Relaxed crystal structures

Ta4Ir4Sn3Sb (P-43m), relaxed in r2SCAN:
{"group": "P-43m", "cell": {"a": 6.196}, "sites": [["Sb", "1a", 0, 0, 0], ["Sn", "3c", 0, 0.5, 0.5], ["Ta", "1b", 0.5, 0.5, 0.5], ["Ta", "3d", 0.5, 0, 0], ["Ir", "4e", 0.2481, 0.2481, 0.2481]]}

TaIrPtAu (I-4m2), relaxed in r2SCAN:
{"group": "I-4m2", "cell": {"a": 4.027, "c": 7.787}, "sites": [["Ta", "2a", 0, 0, 0], ["Au", "2b", 0, 0, 0.5], ["Ir", "2c", 0, 0.5, 0.25], ["Pt", "2d", 0, 0.5, 0.75]]}
